Relaxed surfaces of KN5Ga5H (P3m1)

Miller indices refer to the conventional cell with roughly a = 3.2 Å, c = 16.6 Å. A slab's termination, or an adsorbate's site, needn't be the most stable one. Unless it was free, the lattice is the bulk crystal's, which may come from another functional.

A (0001) slab (10 Ga, 2 H, 2 K and 10 N atoms), relaxed in r2SCAN with the first 12 atoms held:
24
Lattice="3.205 0 0 0 5.5512 0 0 0 32.0107" pbc="T T F"
N 1.602 0.925 12.395
N 0 3.701 12.395
Ga 0 1.85 12.983
Ga 1.602 4.626 12.983
N 0 1.85 14.968
N 1.602 4.626 14.968
Ga 1.602 0.925 15.56
Ga 0 3.701 15.56
N 1.602 0.925 17.545
N 0 3.701 17.545
Ga 0 1.85 18.137
Ga 1.602 4.626 18.137
K 0 0.027 7.881
N 0 1.835 9.799
N 1.602 4.64 9.77
Ga 1.602 0.946 10.426
Ga 0 3.678 10.369
N 0 1.847 20.132
N 1.602 4.629 20.116
Ga 1.602 0.918 20.749
Ga 0 3.706 20.691
H 0 3.764 22.332
H 1.602 0.867 22.381
K 1.602 2.829 23.882

A (11-20) slab (35 Ga, 7 H, 7 K and 35 N atoms), relaxed in r2SCAN with the first 36 atoms held:
84
Lattice="5.5512 0 0 0 16.4507 0 0 0 25.1749" pbc="T T F"
K 2.776 0.024 10.985
N 4.626 1.989 10.985
Ga 0.925 2.659 10.985
N 0.925 4.64 10.985
Ga 4.626 5.227 10.985
N 4.626 7.212 10.985
Ga 0.925 7.805 10.985
N 0.925 9.789 10.985
Ga 4.626 10.381 10.985
N 4.626 12.365 10.985
Ga 0.925 12.963 10.985
H 0.925 14.598 10.985
K 0 0.024 12.587
N 1.85 1.989 12.587
Ga 3.701 2.659 12.587
N 3.701 4.64 12.587
Ga 1.85 5.227 12.587
N 1.85 7.212 12.587
Ga 3.701 7.805 12.587
N 3.701 9.789 12.587
Ga 1.85 10.381 12.587
N 1.85 12.365 12.587
Ga 3.701 12.963 12.587
H 3.701 14.598 12.587
K 2.776 0.024 14.19
N 4.626 1.989 14.19
Ga 0.925 2.659 14.19
N 0.925 4.64 14.19
Ga 4.626 5.227 14.19
N 4.626 7.212 14.19
Ga 0.925 7.805 14.19
N 0.925 9.789 14.19
Ga 4.626 10.381 14.19
N 4.626 12.365 14.19
Ga 0.925 12.963 14.19
H 0.925 14.598 14.19
K 2.988 3.444 6.08
H 1.515 13.94 6.881
N 4.563 2.101 7.685
N 1.005 4.601 7.748
N 4.652 7.184 7.789
N 0.936 9.806 7.797
N 4.682 12.369 7.843
Ga 0.906 12.876 7.837
Ga 0.761 7.972 8.015
Ga 4.797 10.538 8.049
Ga 0.646 2.767 8.149
Ga 4.892 5.365 8.075
K 0.062 16.225 8.365
Ga 3.693 2.549 9.349
Ga 3.7 7.797 9.347
N 1.839 1.987 9.372
N 3.716 4.621 9.371
Ga 1.896 5.216 9.362
N 1.868 7.204 9.369
N 3.687 9.764 9.379
Ga 1.871 10.4 9.376
N 1.896 12.372 9.383
Ga 3.731 13.038 9.369
H 3.718 14.638 9.371
N 1.839 1.987 15.803
Ga 3.693 2.549 15.825
N 3.716 4.621 15.804
Ga 1.896 5.216 15.813
N 1.868 7.204 15.805
Ga 3.7 7.797 15.828
N 3.687 9.764 15.796
Ga 1.871 10.4 15.799
N 1.896 12.372 15.792
Ga 3.731 13.038 15.806
H 3.718 14.638 15.804
K 0.062 16.225 16.81
Ga 0.646 2.767 17.026
Ga 4.892 5.365 17.1
Ga 4.797 10.538 17.126
Ga 0.761 7.972 17.159
N 4.682 12.369 17.332
Ga 0.906 12.876 17.338
N 1.005 4.601 17.427
N 4.652 7.184 17.386
N 0.936 9.806 17.378
N 4.563 2.101 17.49
H 1.515 13.94 18.294
K 2.988 3.444 19.095

A (0001) slab (5 Ga, 1 H, 1 K and 5 N atoms), relaxed in r2SCAN with the first 6 atoms held:
12
Lattice="3.205 0 0 -1.6025 2.7756 0 0 0 30.1332" pbc="T T F"
N 1.602 0.925 12.395
Ga 0 1.85 12.983
N 0 1.85 14.968
Ga 1.602 0.925 15.56
N 1.602 0.925 17.545
Ga 0 1.85 18.137
K 0 0 7.841
N 0 1.85 9.727
Ga 1.602 0.925 10.441
N 0 1.85 20.069
Ga 1.602 0.925 20.813
H 1.602 0.925 22.355

A (01-11) slab (20 Ga, 4 H, 4 K and 20 N atoms), relaxed in r2SCAN with the first 19 atoms held:
48
Lattice="3.205 0 0 -1.6025 16.6832 0 0 0 26.2977" pbc="T T F"
Ga 1.602 13.552 11.33
N 0 7.727 11.374
K 1.602 0.486 11.658
Ga 0 5.77 11.704
N 1.602 10.422 11.858
N 0 2.577 12.243
Ga 1.602 8.465 12.188
N 1.602 5.345 12.714
Ga 1.602 3.392 13.044
N 1.602 13.27 13.254
Ga 1.602 11.314 13.584
H 0 15.625 13.795
N 1.602 8.189 14.111
Ga 0 14.014 14.067
K 0 0.948 14.395
Ga 1.602 6.232 14.441
N 0 10.884 14.595
Ga 0 8.927 14.925
N 1.602 3.039 14.98
N 1.602 12.467 7.913
K 0 0.46 8.102
Ga 1.602 10.727 8.402
H 0 14.872 8.418
Ga 0 13.264 8.536
N 1.602 7.253 8.707
N 0 9.965 9.115
Ga 1.602 5.507 9.238
Ga 0 8.008 9.352
N 1.602 2.039 9.511
N 0 4.808 9.972
Ga 0 2.8 10.223
N 0 12.822 10.567
Ga 0 10.915 10.875
H 1.602 15.156 11.149
N 0 5.845 15.468
Ga 0 3.856 15.712
N 0 13.748 16.04
Ga 0 11.776 16.251
N 0 8.785 16.942
Ga 1.602 13.859 17.083
Ga 0 6.774 17.252
N 1.602 11.556 17.292
Ga 1.602 9.67 17.431
K 1.602 1.448 17.787
N 0 3.542 17.784
Ga 1.602 4.522 18.145
N 1.602 6.355 18.147
H 1.602 14.721 18.388

A (10-11) slab (20 Ga, 4 H, 4 K and 20 N atoms), relaxed in r2SCAN with the first 20 atoms held:
48
Lattice="3.205 0 0 1.6025 16.6832 0 0 0 26.7806" pbc="T T F"
N 3.205 6.496 11.386
Ga 1.602 1.853 11.541
N 1.602 3.805 11.87
Ga 3.205 9.621 11.913
K 1.602 15.784 12.015
N 3.205 11.577 12.243
Ga 1.602 6.926 12.397
N 1.602 8.883 12.727
N 1.602 0.884 13.254
Ga 1.602 12.013 13.255
H 1.602 13.624 13.527
Ga 1.602 4.077 13.793
N 1.602 6.034 14.123
Ga 3.205 1.391 14.278
N 3.205 3.344 14.607
Ga 1.602 9.159 14.65
K 3.205 15.322 14.752
N 1.602 11.115 14.98
Ga 3.205 6.464 15.134
N 3.205 8.421 15.464
N 1.602 1.732 7.993
Ga 1.602 5.083 8.647
N 1.602 6.919 8.69
K 3.205 16.042 8.658
Ga 3.205 2.223 8.787
N 3.205 4.222 9.144
Ga 1.602 10.245 9.492
Ga 3.205 7.378 9.553
N 1.602 12.066 9.573
N 3.205 9.329 9.953
Ga 3.205 12.554 10.462
N 3.205 1.323 10.596
H 3.205 14.16 10.756
Ga 3.205 4.547 11.092
Ga 3.205 11.554 16.023
N 3.205 0.322 16.153
H 3.205 13.174 16.399
Ga 3.205 3.651 16.603
Ga 1.602 1.174 16.784
N 3.205 5.641 16.968
N 1.602 2.928 17.287
Ga 3.205 8.693 17.327
Ga 1.602 6.292 17.787
N 3.205 10.634 17.761
K 1.602 14.75 18.036
N 1.602 8.143 18.213
Ga 1.602 10.355 18.809
H 1.602 10.606 20.329

A (10-11) slab (20 Ga, 4 H, 4 K and 20 N atoms), relaxed in r2SCAN with the first 20 atoms held:
48
Lattice="3.205 0 0 1.6025 16.6832 0 0 0 26.7806" pbc="T T F"
N 3.205 6.496 11.386
Ga 1.602 1.853 11.541
N 1.602 3.805 11.87
Ga 3.205 9.621 11.913
K 1.602 15.784 12.015
N 3.205 11.577 12.243
Ga 1.602 6.926 12.397
N 1.602 8.883 12.727
N 1.602 0.884 13.254
Ga 1.602 12.013 13.255
H 1.602 13.624 13.527
Ga 1.602 4.077 13.793
N 1.602 6.034 14.123
Ga 3.205 1.391 14.278
N 3.205 3.344 14.607
Ga 1.602 9.159 14.65
K 3.205 15.322 14.752
N 1.602 11.115 14.98
Ga 3.205 6.464 15.134
N 3.205 8.421 15.464
N 1.602 1.741 7.982
Ga 1.602 5.083 8.645
N 1.602 6.92 8.691
K 3.205 16.052 8.665
Ga 3.205 2.224 8.786
N 3.205 4.223 9.143
Ga 1.602 10.247 9.493
Ga 3.205 7.379 9.552
N 1.602 12.068 9.571
N 3.205 9.33 9.952
Ga 3.205 12.555 10.462
N 3.205 1.325 10.593
H 3.205 14.16 10.756
Ga 3.205 4.546 11.092
Ga 3.205 11.575 16.011
N 3.205 0.343 16.126
H 3.205 13.176 16.398
Ga 3.205 3.627 16.598
Ga 1.602 1.163 16.802
N 3.205 5.623 16.963
N 1.602 2.927 17.294
Ga 3.205 8.702 17.336
Ga 1.602 6.305 17.719
N 3.205 10.64 17.753
K 1.602 14.854 18.126
N 1.602 8.118 18.2
Ga 1.602 10.431 18.802
H 1.602 10.629 20.325

A (0001) slab (20 Ga, 4 H, 4 K and 20 N atoms), relaxed in r2SCAN with the first 24 atoms held:
48
Lattice="5.5512 0 0 0 6.4099 0 0 0 32.0107" pbc="T T F"
N 3.701 0 12.395
N 0.925 1.602 12.395
N 3.701 3.205 12.395
N 0.925 4.807 12.395
Ga 1.85 0 12.983
Ga 4.626 1.602 12.983
Ga 1.85 3.205 12.983
Ga 4.626 4.807 12.983
N 1.85 0 14.968
N 4.626 1.602 14.968
N 1.85 3.205 14.968
N 4.626 4.807 14.968
Ga 3.701 0 15.56
Ga 0.925 1.602 15.56
Ga 3.701 3.205 15.56
Ga 0.925 4.807 15.56
N 3.701 0 17.545
N 0.925 1.602 17.545
N 3.701 3.205 17.545
N 0.925 4.807 17.545
Ga 1.85 0 18.137
Ga 4.626 1.602 18.137
Ga 1.85 3.205 18.137
Ga 4.626 4.807 18.137
K 0.025 0 7.881
K 0.025 3.205 7.881
N 1.835 0 9.799
N 4.64 1.602 9.771
N 1.835 3.205 9.799
N 4.64 4.807 9.77
Ga 3.679 0 10.37
Ga 0.948 1.602 10.426
Ga 3.679 3.205 10.37
Ga 0.948 4.807 10.426
N 1.849 3.215 20.118
N 4.614 4.807 20.101
N 1.849 6.4 20.118
N 4.639 1.602 20.159
Ga 0.96 1.602 20.735
Ga 3.696 3.215 20.714
Ga 0.899 4.807 20.721
Ga 3.696 6.4 20.714
H 0.724 4.807 22.34
H 1.157 1.602 22.357
H 3.683 3.257 22.356
H 3.683 6.358 22.356
K 4.814 1.602 23.806
K 2.496 4.807 23.926
